Relaxed structures from a DFT study of C at the Σ3 (110) twist grain boundary in bcc Mo

They can include metastable forms and reference structures, such as a clean host or a free molecule. Learned potentials proposed many of the starting structures, and made any amorphous part.

A periodic cell (CMo156), relaxed in r2SCAN with the first 24 atoms held:
157
Lattice="7.7178 5.4573 0 -7.7178 5.4573 0 -1.2939 -1.0299 29.1011" pbc="T T T"
Mo -3.859 4.106 0.008
Mo 3.859 4.106 0.008
Mo -3.859 6.834 0.008
Mo 3.859 6.834 0.008
Mo -1.278 2.285 0.075
Mo 1.276 3.164 0.08
Mo -1.278 5.014 0.075
Mo 6.44 5.014 0.075
Mo -6.442 5.892 0.08
Mo 1.276 5.893 0.08
Mo -1.278 7.742 0.075
Mo 1.276 8.621 0.08
Mo -3.873 1.317 26.81
Mo 1.288 2.204 26.816
Mo -3.873 4.046 26.81
Mo 3.845 4.046 26.81
Mo -6.43 4.932 26.816
Mo 1.288 4.933 26.816
Mo -3.873 6.774 26.81
Mo 1.288 7.661 26.816
Mo -1.293 0.379 26.88
Mo -1.293 3.108 26.88
Mo -1.293 5.836 26.88
Mo -1.293 8.565 26.88
Mo -0.008 1.375 2.283
Mo 2.566 2.29 2.267
Mo -2.583 3.194 2.268
Mo -0.01 4.103 2.28
Mo -5.153 5.018 2.267
Mo 2.565 5.018 2.268
Mo -2.583 5.923 2.267
Mo 5.134 5.922 2.268
Mo -0.009 6.833 2.28
Mo 2.565 7.747 2.268
Mo -2.583 8.653 2.268
Mo -0.01 9.56 2.28
Mo -1.306 2.299 4.491
Mo 1.268 3.205 4.493
Mo -3.879 4.115 4.483
Mo 3.84 4.118 4.488
Mo -1.305 5.031 4.49
Mo 6.413 5.032 4.493
Mo -6.45 5.933 4.49
Mo 1.268 5.934 4.49
Mo -3.877 6.847 4.484
Mo 3.841 6.846 4.485
Mo -1.307 7.761 4.493
Mo 1.269 8.664 4.49
Mo -0.029 1.403 6.721
Mo 2.544 2.317 6.713
Mo -2.603 3.218 6.707
Mo -0.021 4.132 6.713
Mo -5.176 5.037 6.715
Mo 2.549 5.042 6.718
Mo -2.606 5.947 6.704
Mo 5.115 5.949 6.719
Mo -0.024 6.864 6.718
Mo 2.539 7.758 6.712
Mo -2.598 8.686 6.716
Mo -0.031 9.587 6.724
Mo -1.317 2.326 8.942
Mo 1.259 3.245 8.944
Mo -3.924 4.104 8.9
Mo -1.303 5.044 8.91
Mo -6.474 5.963 8.94
Mo -3.911 6.892 8.911
Mo -1.326 7.785 8.942
Mo 3.825 4.153 8.953
Mo 6.395 5.054 8.968
Mo 1.257 5.972 8.952
Mo 3.821 6.867 8.952
Mo 1.239 8.685 8.958
Mo -2.728 5.815 10.965
Mo -0.025 1.465 11.168
Mo 2.537 2.353 11.167
Mo -2.612 3.219 11.165
Mo -0.027 4.177 11.158
Mo -5.215 5.071 11.16
Mo 2.543 5.082 11.191
Mo 5.109 5.994 11.176
Mo -0.061 6.919 11.217
Mo 2.54 7.808 11.181
Mo -2.587 8.706 11.224
Mo -0.025 9.657 11.197
C -1.917 6.975 12.361
Mo -1.293 2.469 13.389
Mo 1.265 3.295 13.392
Mo -3.869 4.149 13.425
Mo -1.292 5.19 13.365
Mo 6.43 5.286 13.41
Mo -6.434 6.049 13.408
Mo 1.265 6.033 13.425
Mo -3.818 6.903 13.413
Mo 3.832 6.883 13.447
Mo 1.321 8.794 13.417
Mo 3.82 4.184 13.454
Mo -1.191 8.199 13.722
Mo 0.001 1.293 15.71
Mo -2.575 2.156 15.737
Mo 0.006 4.021 15.71
Mo -2.564 4.875 15.722
Mo 5.147 4.878 15.748
Mo -5.121 5.767 15.738
Mo -5.126 3.04 15.775
Mo 2.566 3.036 15.753
Mo 2.588 5.769 15.78
Mo 0.026 6.716 15.755
Mo -2.599 7.607 15.809
Mo 0.037 9.486 15.792
Mo -1.289 0.358 17.968
Mo 1.286 2.17 17.955
Mo -1.284 3.078 17.955
Mo -3.852 3.98 17.962
Mo 3.861 3.979 17.971
Mo -6.431 4.903 17.963
Mo 1.291 4.893 17.97
Mo -1.283 5.801 17.968
Mo -3.857 6.699 17.968
Mo 3.867 6.705 17.969
Mo 1.293 7.624 17.981
Mo -1.283 8.54 17.982
Mo -0.001 1.27 20.176
Mo -2.57 2.182 20.182
Mo -5.143 3.084 20.178
Mo 2.573 3.083 20.178
Mo 0 3.995 20.174
Mo -2.569 4.906 20.181
Mo 5.148 4.908 20.184
Mo -5.144 5.814 20.179
Mo 2.575 5.812 20.183
Mo 0 6.724 20.178
Mo -2.572 7.636 20.187
Mo 0.001 9.457 20.181
Mo -1.288 0.37 22.412
Mo -3.859 1.281 22.406
Mo 1.281 2.185 22.406
Mo -1.288 3.097 22.411
Mo -3.86 4.01 22.406
Mo 3.858 4.01 22.407
Mo -6.437 4.913 22.406
Mo 1.281 4.912 22.407
Mo -1.289 5.825 22.411
Mo -3.861 6.738 22.406
Mo 1.281 7.641 22.407
Mo -1.288 8.554 22.413
Mo -0.006 1.292 24.624
Mo -2.574 2.195 24.624
Mo -5.151 3.109 24.612
Mo 2.566 3.109 24.612
Mo -7.724 4.021 24.625
Mo -0.006 4.021 24.624
Mo -2.574 4.924 24.623
Mo 5.143 4.923 24.624
Mo -5.15 5.838 24.612
Mo 2.567 5.838 24.613
Mo -0.006 6.75 24.624
Mo -2.574 7.652 24.625

A periodic cell (CMo156), relaxed in r2SCAN with the first 24 atoms held:
157
Lattice="7.7178 5.4573 0 -7.7178 5.4573 0 -1.2939 -1.0299 29.1011" pbc="T T T"
Mo -3.859 4.106 0.008
Mo 3.859 4.106 0.008
Mo -3.859 6.834 0.008
Mo 3.859 6.834 0.008
Mo -1.278 2.285 0.075
Mo 1.276 3.164 0.08
Mo -1.278 5.014 0.075
Mo 6.44 5.014 0.075
Mo -6.442 5.892 0.08
Mo 1.276 5.893 0.08
Mo -1.278 7.742 0.075
Mo 1.276 8.621 0.08
Mo -3.873 1.317 26.81
Mo 1.288 2.204 26.816
Mo -3.873 4.046 26.81
Mo 3.845 4.046 26.81
Mo -6.43 4.932 26.816
Mo 1.288 4.933 26.816
Mo -3.873 6.774 26.81
Mo 1.288 7.661 26.816
Mo -1.293 0.379 26.88
Mo -1.293 3.108 26.88
Mo -1.293 5.836 26.88
Mo -1.293 8.565 26.88
Mo -0.005 1.348 2.28
Mo 2.57 2.262 2.267
Mo -2.579 3.166 2.266
Mo -0.005 4.077 2.279
Mo -5.149 4.991 2.268
Mo 2.57 4.99 2.268
Mo -2.579 5.895 2.266
Mo 5.139 5.895 2.266
Mo -0.005 6.805 2.28
Mo 2.57 7.719 2.267
Mo -2.578 8.623 2.266
Mo -0.006 9.534 2.28
Mo -1.298 2.248 4.489
Mo 1.277 3.152 4.49
Mo -3.869 4.066 4.484
Mo 3.849 4.066 4.484
Mo -1.299 4.977 4.49
Mo 6.419 4.977 4.489
Mo -6.441 5.881 4.489
Mo 1.277 5.881 4.489
Mo -3.87 6.795 4.484
Mo 3.849 6.795 4.485
Mo -1.299 7.705 4.489
Mo 1.277 8.609 4.49
Mo -0.016 1.322 6.714
Mo 2.558 2.231 6.713
Mo -2.591 3.143 6.715
Mo -0.016 4.051 6.713
Mo -5.159 4.959 6.713
Mo 2.559 4.96 6.714
Mo -2.591 5.87 6.714
Mo 5.126 5.872 6.714
Mo -0.015 6.779 6.714
Mo 2.559 7.689 6.712
Mo -2.592 8.6 6.713
Mo -0.015 9.508 6.712
Mo -1.309 2.223 8.938
Mo 1.262 3.127 8.941
Mo -3.882 4.037 8.944
Mo 3.835 4.042 8.938
Mo -1.311 4.949 8.937
Mo 6.408 4.951 8.936
Mo -6.456 5.854 8.936
Mo 1.264 5.856 8.94
Mo -3.882 6.766 8.94
Mo 3.838 6.77 8.943
Mo -1.308 7.679 8.932
Mo 1.264 8.583 8.94
Mo 2.542 2.208 11.144
Mo -0.022 6.742 11.15
Mo -2.6 8.575 11.143
Mo -0.025 9.479 11.149
Mo -0.032 1.289 11.153
Mo -2.598 3.116 11.171
Mo -0.029 4.021 11.156
Mo -5.174 4.934 11.157
Mo 2.551 4.943 11.162
Mo -2.599 5.839 11.153
Mo 5.125 5.852 11.16
Mo 2.55 7.668 11.17
Mo 1.242 3.085 13.349
Mo 3.798 4.056 13.342
Mo -6.478 5.81 13.345
Mo -1.277 7.642 13.301
Mo -1.304 2.198 13.38
Mo -3.887 4.047 13.421
Mo -1.312 4.918 13.391
Mo 6.403 4.907 13.38
Mo 1.238 5.81 13.38
Mo -3.915 6.741 13.376
Mo 3.838 6.778 13.426
Mo 1.27 8.536 13.371
Mo -2.687 8.137 15.404
Mo -0.001 1.38 15.671
Mo -2.588 2.388 15.744
Mo -5.145 3.233 15.738
Mo 2.518 3.272 15.713
Mo -0.015 4.099 15.689
Mo 5.118 5.212 15.73
Mo -5.145 5.972 15.706
Mo 2.553 5.983 15.721
Mo -0.068 6.856 15.704
Mo 0.016 9.596 15.663
Mo -2.587 5.112 15.763
C -1.965 6.906 16.759
Mo 1.295 2.286 17.945
Mo 3.863 4.133 17.927
Mo -6.426 5.019 17.935
Mo -3.816 6.853 17.907
Mo -1.292 8.638 17.902
Mo -1.274 0.471 17.952
Mo -1.269 3.153 17.962
Mo -3.855 4.111 17.966
Mo 1.332 5.007 17.965
Mo 3.86 6.859 17.961
Mo 1.297 7.746 17.956
Mo -1.152 5.75 18.159
Mo 0.014 1.343 20.168
Mo -2.562 2.259 20.18
Mo -5.141 3.178 20.178
Mo 2.598 3.158 20.163
Mo 0.043 4.037 20.22
Mo -2.574 4.976 20.212
Mo 5.161 4.985 20.154
Mo -5.135 5.904 20.169
Mo 2.592 5.896 20.181
Mo 0.029 6.827 20.209
Mo -2.552 7.72 20.175
Mo 0.012 9.544 20.166
Mo -1.278 0.421 22.408
Mo -3.848 1.334 22.402
Mo 1.299 2.228 22.409
Mo -1.277 3.145 22.419
Mo -3.857 4.065 22.41
Mo 3.871 4.062 22.398
Mo -6.429 4.969 22.403
Mo 1.297 4.964 22.405
Mo -1.275 5.875 22.422
Mo -3.854 6.794 22.404
Mo 1.293 7.701 22.408
Mo -1.283 8.614 22.412
Mo -0.001 1.318 24.624
Mo -2.57 2.222 24.624
Mo -5.144 3.137 24.611
Mo 2.573 3.139 24.612
Mo -7.718 4.048 24.622
Mo 0.001 4.045 24.625
Mo -2.57 4.953 24.626
Mo 5.148 4.953 24.622
Mo -5.144 5.867 24.614
Mo 2.575 5.865 24.614
Mo -0.001 6.777 24.624
Mo -2.569 7.683 24.621

A periodic cell (CMo156), relaxed in r2SCAN with the first 24 atoms held:
157
Lattice="7.7178 5.4573 0 -7.7178 5.4573 0 -1.2939 -1.0299 29.1011" pbc="T T T"
Mo -3.859 4.106 0.008
Mo 3.859 4.106 0.008
Mo -3.859 6.834 0.008
Mo 3.859 6.834 0.008
Mo -1.278 2.285 0.075
Mo 1.276 3.164 0.08
Mo -1.278 5.014 0.075
Mo 6.44 5.014 0.075
Mo -6.442 5.892 0.08
Mo 1.276 5.893 0.08
Mo -1.278 7.742 0.075
Mo 1.276 8.621 0.08
Mo -3.873 1.317 26.81
Mo 1.288 2.204 26.816
Mo -3.873 4.046 26.81
Mo 3.845 4.046 26.81
Mo -6.43 4.932 26.816
Mo 1.288 4.933 26.816
Mo -3.873 6.774 26.81
Mo 1.288 7.661 26.816
Mo -1.293 0.379 26.88
Mo -1.293 3.108 26.88
Mo -1.293 5.836 26.88
Mo -1.293 8.565 26.88
Mo 0.009 1.347 2.28
Mo 2.585 2.261 2.267
Mo -2.564 3.167 2.267
Mo 0.01 4.076 2.28
Mo -5.134 4.989 2.268
Mo 2.584 4.99 2.268
Mo -2.564 5.894 2.267
Mo 5.154 5.894 2.267
Mo 0.009 6.804 2.283
Mo 2.585 7.72 2.267
Mo -2.564 8.622 2.267
Mo 0.01 9.534 2.28
Mo -1.268 2.247 4.49
Mo 1.305 3.15 4.488
Mo -3.84 4.064 4.488
Mo 3.879 4.067 4.483
Mo -1.268 4.976 4.493
Mo 6.449 4.975 4.491
Mo -6.411 5.878 4.492
Mo 1.306 5.881 4.49
Mo -3.84 6.792 4.484
Mo 3.877 6.794 4.484
Mo -1.267 7.706 4.491
Mo 1.305 8.607 4.492
Mo 0.024 1.316 6.717
Mo 2.605 2.233 6.705
Mo -2.55 3.138 6.717
Mo 0.021 4.048 6.712
Mo -5.12 4.951 6.717
Mo 2.603 4.963 6.708
Mo -2.546 5.864 6.712
Mo 5.178 5.879 6.71
Mo 0.029 6.777 6.72
Mo 2.602 7.688 6.72
Mo -2.543 8.601 6.714
Mo 0.03 9.508 6.723
Mo 1.302 3.134 8.908
Mo 3.921 4.074 8.899
Mo -1.262 4.934 8.943
Mo -6.395 5.851 8.941
Mo 1.315 5.853 8.94
Mo -3.809 6.744 8.911
Mo -1.248 7.674 8.94
Mo -1.259 2.208 8.952
Mo -3.827 4.026 8.953
Mo 6.476 4.952 8.956
Mo 3.895 6.768 8.952
Mo 1.321 8.582 8.965
Mo 2.726 2.361 10.968
Mo 0.059 1.261 11.216
Mo -2.545 3.093 11.191
Mo 0.024 4.002 11.156
Mo -5.132 4.929 11.223
Mo 2.609 4.958 11.166
Mo -2.54 5.822 11.169
Mo 5.175 5.824 11.18
Mo 0.021 6.712 11.163
Mo 2.607 7.641 11.173
Mo -2.506 8.562 11.161
Mo 0.023 9.436 11.194
C -5.801 6.661 12.364
Mo -1.264 2.146 13.416
Mo 1.293 2.995 13.363
Mo 3.867 4.013 13.439
Mo 6.397 4.846 13.409
Mo -1.264 4.885 13.385
Mo 1.289 5.72 13.382
Mo -3.901 6.71 13.424
Mo -1.285 7.592 13.403
Mo 1.28 8.353 13.392
Mo -3.822 3.974 13.464
Mo 3.879 6.732 13.458
Mo -6.528 5.431 13.718
Mo -0.045 1.363 15.748
Mo -5.163 3.197 15.746
Mo 2.556 3.188 15.735
Mo -0.016 4.058 15.701
Mo 2.566 5.908 15.747
Mo -0.011 6.786 15.697
Mo -2.607 7.74 15.745
Mo -2.605 2.285 15.78
Mo -2.578 5.015 15.755
Mo 5.114 5.011 15.776
Mo -5.124 5.92 15.824
Mo -0.048 9.506 15.778
Mo -1.305 0.438 17.981
Mo 1.271 2.267 17.971
Mo -1.303 3.171 17.969
Mo -3.87 4.083 17.973
Mo 3.844 4.083 17.967
Mo -6.448 4.987 17.982
Mo 1.271 4.991 17.954
Mo -1.296 5.893 17.955
Mo -3.868 6.822 17.973
Mo 3.839 6.816 17.968
Mo 1.277 7.711 17.964
Mo -1.295 8.618 17.963
Mo -0.015 1.341 20.179
Mo -2.585 2.252 20.183
Mo -5.16 3.155 20.183
Mo 2.558 3.157 20.182
Mo -0.014 4.07 20.174
Mo -2.583 4.981 20.178
Mo 5.133 4.981 20.177
Mo -5.158 5.884 20.188
Mo 2.559 5.882 20.182
Mo -0.013 6.794 20.175
Mo -2.583 7.707 20.18
Mo -0.016 9.521 20.181
Mo -1.296 0.416 22.414
Mo -3.868 1.33 22.406
Mo 1.274 2.234 22.405
Mo -1.296 3.146 22.414
Mo -3.867 4.058 22.407
Mo 3.85 4.058 22.406
Mo -6.444 4.961 22.406
Mo 1.273 4.961 22.404
Mo -1.295 5.873 22.414
Mo -3.867 6.787 22.406
Mo 1.272 7.689 22.405
Mo -1.296 8.603 22.413
Mo -0.011 1.315 24.624
Mo -2.579 2.221 24.624
Mo -5.155 3.135 24.613
Mo 2.563 3.135 24.612
Mo -7.728 4.044 24.625
Mo -0.01 4.044 24.624
Mo -2.579 4.95 24.623
Mo 5.139 4.95 24.623
Mo -5.155 5.864 24.613
Mo 2.563 5.864 24.612
Mo -0.01 6.772 24.623
Mo -2.579 7.678 24.624

A periodic cell (CMo156), relaxed in r2SCAN with the first 24 atoms held:
157
Lattice="7.7178 5.4573 0 -7.7178 5.4573 0 -1.2939 -1.0299 29.1011" pbc="T T T"
Mo -3.859 4.106 0.008
Mo 3.859 4.106 0.008
Mo -3.859 6.834 0.008
Mo 3.859 6.834 0.008
Mo -1.278 2.285 0.075
Mo 1.276 3.164 0.08
Mo -1.278 5.014 0.075
Mo 6.44 5.014 0.075
Mo -6.442 5.892 0.08
Mo 1.276 5.893 0.08
Mo -1.278 7.742 0.075
Mo 1.276 8.621 0.08
Mo -3.873 1.317 26.81
Mo 1.288 2.204 26.816
Mo -3.873 4.046 26.81
Mo 3.845 4.046 26.81
Mo -6.43 4.932 26.816
Mo 1.288 4.933 26.816
Mo -3.873 6.774 26.81
Mo 1.288 7.661 26.816
Mo -1.293 0.379 26.88
Mo -1.293 3.108 26.88
Mo -1.293 5.836 26.88
Mo -1.293 8.565 26.88
Mo -0.006 1.382 2.28
Mo 2.569 2.297 2.266
Mo -2.58 3.201 2.267
Mo -0.006 4.111 2.28
Mo -5.149 5.025 2.267
Mo 2.569 5.026 2.266
Mo -2.58 5.929 2.267
Mo 5.138 5.93 2.267
Mo -0.007 6.84 2.28
Mo 2.568 7.754 2.267
Mo -2.58 8.659 2.267
Mo -0.007 9.568 2.28
Mo -1.299 2.314 4.49
Mo 1.276 3.218 4.488
Mo -3.87 4.13 4.484
Mo 3.848 4.13 4.483
Mo -1.299 5.043 4.49
Mo 6.419 5.043 4.49
Mo -6.441 5.946 4.488
Mo 1.276 5.947 4.489
Mo -3.87 6.859 4.484
Mo 3.847 6.859 4.484
Mo -1.299 7.771 4.49
Mo 1.276 8.675 4.489
Mo -0.019 1.421 6.712
Mo 2.558 2.329 6.714
Mo -2.593 3.241 6.712
Mo -0.019 4.151 6.713
Mo -5.161 5.058 6.715
Mo 2.558 5.059 6.714
Mo -2.593 5.97 6.712
Mo 5.125 5.969 6.71
Mo -0.017 6.879 6.715
Mo 2.557 7.787 6.714
Mo -2.592 8.698 6.711
Mo -0.018 9.606 6.714
Mo -1.311 2.352 8.933
Mo 1.265 3.258 8.932
Mo -3.885 4.169 8.942
Mo 3.834 4.166 8.939
Mo -1.311 5.084 8.938
Mo 6.406 5.079 8.938
Mo -6.452 5.984 8.934
Mo 1.265 5.988 8.935
Mo -3.882 6.896 8.942
Mo 3.833 6.898 8.94
Mo -1.31 7.809 8.942
Mo 1.263 8.713 8.939
Mo -0.028 1.464 11.13
Mo -0.025 4.203 11.138
Mo 5.108 5.996 11.15
Mo 2.547 2.366 11.157
Mo -2.612 3.276 11.154
Mo -5.177 5.091 11.167
Mo 2.547 5.099 11.153
Mo -2.607 6.005 11.167
Mo -0.027 6.923 11.159
Mo 2.54 7.824 11.168
Mo -2.604 8.725 11.16
Mo -0.029 9.645 11.156
Mo -1.357 2.446 13.28
Mo 1.251 3.311 13.329
Mo 6.41 5.129 13.338
Mo -6.461 6.023 13.339
Mo -3.913 4.167 13.443
Mo 3.829 4.16 13.405
Mo -1.314 5.15 13.361
Mo 1.248 6.018 13.378
Mo -3.891 6.888 13.42
Mo 3.813 6.89 13.416
Mo -1.311 7.871 13.375
Mo 1.243 8.74 13.397
Mo -0.164 1.52 15.374
Mo -2.659 2.207 15.716
Mo 2.543 3.063 15.71
Mo -0.044 4.104 15.651
Mo -2.62 4.93 15.723
Mo 5.098 4.906 15.699
Mo 2.553 5.771 15.736
Mo -0.029 6.782 15.682
Mo -2.616 7.636 15.727
Mo -0.02 9.522 15.701
Mo -5.167 3.04 15.767
Mo -5.214 5.772 15.77
C 0.588 0.383 16.786
Mo -1.268 0.343 17.905
Mo 1.25 2.138 17.904
Mo -1.309 3.09 17.923
Mo 3.841 3.971 17.941
Mo 1.263 4.889 17.938
Mo -1.305 5.808 17.944
Mo -3.832 3.959 17.973
Mo -3.871 6.703 17.964
Mo 3.846 6.691 17.954
Mo 1.271 7.57 17.961
Mo -1.309 8.521 17.959
Mo -6.323 4.698 18.18
Mo -0.005 3.972 20.148
Mo -0.003 1.247 20.175
Mo -2.562 2.15 20.164
Mo -5.116 3.02 20.227
Mo 2.562 3.074 20.166
Mo -2.567 4.892 20.179
Mo 5.135 4.894 20.174
Mo -5.133 5.814 20.216
Mo 2.567 5.787 20.171
Mo -0.01 6.703 20.175
Mo -2.584 7.627 20.175
Mo -0.032 9.42 20.215
Mo -1.293 0.358 22.412
Mo -3.854 1.256 22.414
Mo 1.275 2.179 22.406
Mo -1.288 3.082 22.403
Mo -3.857 3.993 22.408
Mo 3.853 3.999 22.405
Mo -6.436 4.896 22.417
Mo 1.278 4.897 22.401
Mo -1.289 5.809 22.406
Mo -3.862 6.733 22.409
Mo 1.278 7.623 22.413
Mo -1.299 8.54 22.417
Mo -0.008 1.287 24.622
Mo -2.575 2.188 24.623
Mo -5.15 3.101 24.616
Mo 2.565 3.104 24.611
Mo -7.726 4.014 24.626
Mo -0.008 4.015 24.623
Mo -2.574 4.915 24.624
Mo 5.143 4.915 24.626
Mo -5.152 5.833 24.613
Mo 2.565 5.831 24.612
Mo -0.008 6.741 24.625
Mo -2.575 7.643 24.622

A periodic cell (CMo156), relaxed in r2SCAN with the first 24 atoms held:
157
Lattice="7.7178 5.4573 0 -7.7178 5.4573 0 -1.2939 -1.0299 29.1011" pbc="T T T"
Mo -3.859 4.106 0.008
Mo 3.859 4.106 0.008
Mo -3.859 6.834 0.008
Mo 3.859 6.834 0.008
Mo -1.278 2.285 0.075
Mo 1.276 3.164 0.08
Mo -1.278 5.014 0.075
Mo 6.44 5.014 0.075
Mo -6.442 5.892 0.08
Mo 1.276 5.893 0.08
Mo -1.278 7.742 0.075
Mo 1.276 8.621 0.08
Mo -3.873 1.317 26.81
Mo 1.288 2.204 26.816
Mo -3.873 4.046 26.81
Mo 3.845 4.046 26.81
Mo -6.43 4.932 26.816
Mo 1.288 4.933 26.816
Mo -3.873 6.774 26.81
Mo 1.288 7.661 26.816
Mo -1.293 0.379 26.88
Mo -1.293 3.108 26.88
Mo -1.293 5.836 26.88
Mo -1.293 8.565 26.88
Mo -0.001 1.381 2.281
Mo 2.575 2.295 2.265
Mo -2.575 3.198 2.268
Mo -0.002 4.109 2.28
Mo -5.144 5.022 2.266
Mo 2.573 5.023 2.268
Mo -2.575 5.928 2.267
Mo 5.143 5.928 2.266
Mo -0.001 6.837 2.28
Mo 2.574 7.753 2.267
Mo -2.575 8.657 2.267
Mo -0.001 9.566 2.28
Mo -1.291 2.31 4.493
Mo 1.286 3.216 4.492
Mo -3.861 4.126 4.486
Mo 3.856 4.129 4.484
Mo -1.29 5.038 4.49
Mo 6.428 5.04 4.491
Mo -6.431 5.945 4.488
Mo 1.287 5.945 4.49
Mo -3.862 6.855 4.482
Mo 3.855 6.854 4.486
Mo -1.288 7.77 4.489
Mo 1.286 8.671 4.49
Mo -0.006 1.414 6.716
Mo 2.562 2.325 6.71
Mo -2.583 3.228 6.715
Mo -0.004 4.138 6.712
Mo -5.15 5.049 6.716
Mo 2.571 5.054 6.722
Mo -2.577 5.968 6.703
Mo 5.138 5.967 6.72
Mo 0.001 6.877 6.712
Mo 2.573 7.783 6.724
Mo -2.58 8.699 6.706
Mo 0.003 9.613 6.707
Mo 1.272 3.239 8.946
Mo -3.866 4.162 8.941
Mo 3.847 4.163 8.944
Mo -1.276 5.052 8.905
Mo 6.424 5.079 8.948
Mo -6.448 5.972 8.947
Mo 1.287 5.975 8.941
Mo -3.891 6.903 8.904
Mo -1.262 7.845 8.894
Mo -1.301 2.335 8.954
Mo 3.851 6.893 8.971
Mo 1.293 8.715 8.956
Mo -2.469 6.164 10.946
Mo -0.022 1.435 11.182
Mo 2.546 2.343 11.167
Mo -2.615 3.268 11.221
Mo -0.017 4.16 11.159
Mo -5.134 5.062 11.222
Mo 2.549 5.056 11.183
Mo 5.119 5.975 11.187
Mo 0.022 6.904 11.151
Mo 2.544 7.775 11.201
Mo -2.591 8.753 11.166
Mo -0.018 9.629 11.169
C -3.274 5.023 12.339
Mo -1.317 2.347 13.415
Mo 1.237 3.223 13.395
Mo 3.823 4.081 13.445
Mo -1.357 5.092 13.357
Mo 6.408 5.096 13.391
Mo 1.232 5.928 13.401
Mo -6.485 5.953 13.423
Mo -3.885 6.8 13.424
Mo -1.312 7.825 13.362
Mo 1.194 8.65 13.41
Mo 3.811 6.759 13.475
Mo -4.03 3.889 13.749
Mo -0.039 1.248 15.722
Mo -0.041 3.976 15.705
Mo 5.097 4.843 15.747
Mo -0.064 6.698 15.682
Mo -2.627 7.578 15.728
Mo -0.055 9.433 15.711
Mo -2.617 2.092 15.794
Mo -5.226 2.967 15.847
Mo 2.536 2.998 15.751
Mo -2.612 4.839 15.785
Mo -5.18 5.74 15.789
Mo 2.531 5.721 15.765
Mo -1.319 0.31 17.972
Mo 1.246 2.142 17.965
Mo -1.32 3.043 17.968
Mo -3.895 3.945 17.993
Mo 3.823 3.944 17.964
Mo -6.477 4.87 17.976
Mo 1.243 4.862 17.959
Mo -1.326 5.776 17.958
Mo -3.896 6.678 17.968
Mo 3.827 6.663 17.985
Mo 1.237 7.589 17.972
Mo -1.327 8.499 17.957
Mo -0.033 1.243 20.18
Mo -2.599 2.152 20.187
Mo -5.178 3.057 20.187
Mo 2.541 3.058 20.178
Mo -0.032 3.971 20.177
Mo -2.599 4.883 20.185
Mo 5.117 4.879 20.185
Mo -5.178 5.789 20.181
Mo 2.54 5.783 20.181
Mo -0.036 6.698 20.177
Mo -2.602 7.611 20.18
Mo -0.035 9.426 20.18
Mo -1.309 0.351 22.413
Mo -3.882 1.263 22.407
Mo 1.26 2.168 22.407
Mo -1.309 3.08 22.413
Mo -3.881 3.993 22.408
Mo 3.837 3.992 22.406
Mo -6.458 4.897 22.409
Mo 1.259 4.896 22.407
Mo -1.31 5.808 22.412
Mo -3.881 6.722 22.406
Mo 1.26 7.624 22.407
Mo -1.309 8.537 22.412
Mo -0.017 1.283 24.625
Mo -2.586 2.186 24.625
Mo -5.163 3.1 24.613
Mo 2.555 3.1 24.612
Mo -7.735 4.012 24.625
Mo -0.018 4.011 24.625
Mo -2.587 4.914 24.624
Mo 5.132 4.914 24.624
Mo -5.163 5.829 24.613
Mo 2.555 5.829 24.612
Mo -0.018 6.74 24.624
Mo -2.586 7.643 24.624
